Relaxed structures: C2/c SrAl4O7(100) on C2/m Ga2O3(100)

1 cell of SrAl4O7(100) on 3 of Ga2O3(100), with [001] along [001]; the film is strained by +4.9% and +1.2% in the plane and −2.2% along its normal. The learned potential PET-MAD placed the film on the substrate, for up to three pairs of terminations. DFT then relaxed up to 6 Å on each side of the interface, with the rest of the substrate held and the rest of the film rigid, and the same atoms of each slab alone.

The interface (24 Al, 48 Ga, 114 O and 6 Sr atoms), relaxed in r2SCAN+rVV10:
192
Lattice="0 5.807 0 -9.119 0 0 0 0 56" pbc="T T F"
O -7.601 1.219 7.349
O -4.562 1.219 7.349
O -1.522 1.219 7.349
O -7.599 4.522 7.367
O -4.56 4.522 7.367
O -1.52 4.522 7.367
Ga -6.081 5.777 7.626
Ga -3.042 5.777 7.626
Ga -0.002 5.777 7.626
Ga -7.6 2.866 8.227
Ga -4.56 2.866 8.227
Ga -1.52 2.866 8.227
O -6.08 2.854 9.289
O -3.04 2.854 9.289
O -0.001 2.854 9.289
O -6.079 5.8 9.517
O -3.04 5.8 9.517
O 0 5.8 9.517
Ga -7.599 5.769 10.531
Ga -4.559 5.769 10.531
Ga -1.52 5.769 10.531
Ga -6.081 2.958 11.237
Ga -3.042 2.958 11.237
Ga -0.002 2.958 11.237
O -7.6 1.573 11.442
O -4.561 1.573 11.442
O -1.521 1.573 11.442
O -7.601 4.153 11.372
O -4.561 4.153 11.372
O -1.522 4.153 11.372
O -6.079 0.141 13.349
O -3.04 0.141 13.349
O 0 0.141 13.349
O -6.079 2.749 13.261
O -3.04 2.749 13.261
O 0 2.749 13.261
Ga -7.599 1.353 13.429
Ga -4.559 1.353 13.429
Ga -1.52 1.353 13.429
Ga -6.079 4.341 14.236
Ga -3.04 4.341 14.236
Ga 0 4.341 14.236
O -7.599 4.299 15.275
O -4.559 4.299 15.275
O -1.52 4.299 15.275
O -7.599 1.485 15.359
O -4.559 1.485 15.359
O -1.52 1.485 15.359
Ga -6.079 1.442 16.398
Ga -3.04 1.442 16.398
Ga 0 1.442 16.398
Ga -7.599 4.431 17.205
Ga -4.559 4.431 17.205
Ga -1.52 4.431 17.205
O -6.079 5.643 17.285
O -3.04 5.643 17.285
O 0 5.643 17.285
O -6.079 3.035 17.373
O -3.04 3.035 17.373
O 0 3.035 17.373
O -7.599 4.206 19.202
O -4.559 4.206 19.202
O -1.52 4.206 19.202
O -7.599 1.599 19.29
O -4.559 1.599 19.29
O -1.52 1.599 19.29
Ga -6.079 2.811 19.37
Ga -3.04 2.811 19.37
Ga 0 2.811 19.37
Ga -7.599 5.799 20.178
Ga -4.559 5.799 20.178
Ga -1.52 5.799 20.178
O -6.079 5.756 21.216
O -3.04 5.756 21.216
O 0 5.756 21.216
O -6.079 2.943 21.3
O -3.04 2.943 21.3
O 0 2.943 21.3
Ga -7.599 2.9 22.339
Ga -4.559 2.9 22.339
Ga -1.52 2.9 22.339
Ga -6.079 0.081 23.147
Ga -3.04 0.081 23.147
Ga 0 0.081 23.147
O -7.599 1.293 23.227
O -4.559 1.293 23.227
O -1.52 1.293 23.227
O -7.599 4.492 23.315
O -4.559 4.492 23.315
O -1.52 4.492 23.315
O -9.116 5.658 25.123
O -3.05 5.667 25.142
O -9.113 3.079 25.176
O -6.066 3.066 25.239
O -3.05 3.077 25.223
O -6.066 5.672 25.151
Ga -7.591 4.271 25.316
Ga -4.562 4.281 25.324
Ga -1.517 4.27 25.309
Ga -9.102 1.468 26.016
Ga -6.048 1.459 26.123
Ga -3.075 1.463 26.078
O -1.513 1.436 27.027
O -7.609 1.439 27.073
O -4.543 1.431 27.182
O -7.611 4.393 27.245
O -1.499 4.377 27.243
O -4.557 4.384 27.28
Ga -9.108 4.398 28.321
Ga -6.101 4.367 28.307
Ga -3.017 4.353 28.278
Ga -1.472 1.521 28.883
Ga -7.61 1.467 28.97
O -6.127 0.181 29.196
O -0.019 0.224 29.212
Ga -4.59 1.466 29.158
O -9.112 2.745 29.167
O -6.125 2.749 29.207
O -2.987 2.741 29.228
O -2.936 0.15 29.251
O -4.628 1.351 31.105
Sr -2.455 0.073 31.697
O -0.385 1.321 32.136
O -7.139 5.387 32.078
Al -5.624 0.259 32.172
Al -4.421 2.728 32.344
O -0.698 4.382 32.254
O -2.773 2.467 32.69
Al -8.702 5.666 32.663
Al -1.056 2.779 32.782
O -4.54 4.595 32.787
O -5.608 1.734 33.226
O -0.611 2.884 34.514
O -8.863 5.788 34.5
Al -4.106 4.618 34.683
Al -5.693 1.718 34.964
O -2.464 5.066 35.05
Al -0.804 4.523 35.261
O -5.079 0.119 35.377
Al -8.857 1.585 35.365
O -4.616 3.076 35.369
O -7.229 2.107 35.616
Sr -3.152 1.305 36.836
O -0.608 1.293 36.837
Sr -6.683 4.19 36.842
O -0.111 4.2 36.84
Al -8.933 0.938 38.347
O -5.227 2.535 38.288
O -2.559 3.33 38.347
Al -0.906 3.851 38.349
O -4.614 5.438 38.287
O -7.28 0.42 38.35
Al -5.696 0.923 38.86
Al -4.142 3.829 38.857
O -9.016 2.577 39.163
O -0.826 5.484 39.166
O -5.384 1.026 40.626
O -4.448 3.927 40.623
Al -8.701 2.682 40.928
Al -1.134 5.584 40.932
O -2.718 0.278 41.441
Al -5.464 2.667 41.441
O -7.117 3.188 41.436
Al -4.37 5.561 41.439
O -0.049 1.07 41.501
O -0.665 3.973 41.502
Sr -7.711 5.222 42.948
O -5.167 5.21 42.948
O -4.671 2.31 42.951
Sr -2.123 2.3 42.953
O -7.168 1.516 44.135
O -0.673 0.559 44.403
Al -5.542 2.011 44.423
O -0.186 3.516 44.407
Al -4.466 4.876 44.522
O -2.805 4.358 44.735
Al -8.699 1.906 44.802
Al -1.165 4.822 45.112
O -4.694 0.699 45.293
O -5.512 3.608 45.302
O -8.742 1.877 46.533
Al -4.236 0.799 47.018
O -0.748 4.855 46.988
O -2.523 1.138 47.137
Al -5.703 3.732 47.132
Al -0.841 0.948 47.442
Al -8.785 3.369 47.575
O -4.556 4.995 47.58
O -4.909 2.263 47.676
O -7.264 4.054 47.713
Sr -2.817 3.425 48.155
O -0.674 2.351 48.642

The strained slab of C2/c SrAl4O7(100) alone (24 Al, 42 O and 6 Sr atoms), relaxed in r2SCAN+rVV10:
72
Lattice="0 5.807 0 -9.119 0 0 0 0 30.72" pbc="T T F"
O -4.583 1.254 6.614
Sr -2.437 0.183 7.077
O -7.115 5.368 7.539
O -0.354 1.343 7.576
Al -5.591 0.238 7.681
O -0.704 4.417 7.667
Al -4.417 2.649 7.812
O -2.735 2.468 8.103
Al -8.679 5.682 8.121
Al -1.024 2.808 8.234
O -4.514 4.549 8.272
O -5.638 1.731 8.725
O -0.574 2.908 9.961
O -8.863 5.805 9.952
Al -4.09 4.591 10.145
Al -5.681 1.702 10.455
O -2.452 5.059 10.528
Al -0.791 4.538 10.734
O -5.073 0.092 10.843
Al -8.842 1.598 10.833
O -4.583 3.047 10.85
O -7.214 2.099 11.111
Sr -3.136 1.305 12.302
O -0.592 1.292 12.303
Sr -6.668 4.19 12.308
O -0.096 4.2 12.306
O -7.264 0.42 13.816
Al -8.918 0.938 13.813
O -5.211 2.534 13.753
O -2.544 3.329 13.813
Al -0.89 3.85 13.815
O -4.598 5.438 13.753
Al -5.68 0.923 14.326
Al -4.127 3.829 14.323
O -9 2.577 14.629
O -0.811 5.484 14.632
O -5.369 1.026 16.092
O -4.433 3.927 16.089
Al -8.686 2.681 16.394
Al -1.119 5.583 16.398
O -2.703 0.278 16.907
Al -5.448 2.667 16.907
O -7.102 3.187 16.902
Al -4.355 5.561 16.904
O -0.033 1.069 16.967
O -0.65 3.972 16.968
O -4.655 2.31 18.417
Sr -2.108 2.3 18.419
Sr -7.696 5.222 18.414
O -5.152 5.209 18.414
O -7.153 1.516 19.601
O -0.658 0.559 19.869
Al -5.526 2.01 19.889
O -0.171 3.515 19.873
Al -4.45 4.876 19.988
O -2.79 4.358 20.201
Al -8.684 1.906 20.268
Al -1.15 4.821 20.578
O -4.679 0.699 20.759
O -5.497 3.608 20.768
O -8.727 1.877 21.999
Al -4.221 0.799 22.484
O -0.732 4.855 22.454
O -2.507 1.137 22.603
Al -5.688 3.732 22.598
Al -0.825 0.947 22.908
Al -8.769 3.369 23.041
O -4.54 4.995 23.046
O -4.893 2.263 23.142
O -7.249 4.054 23.179
Sr -2.801 3.424 23.621
O -0.659 2.35 24.108
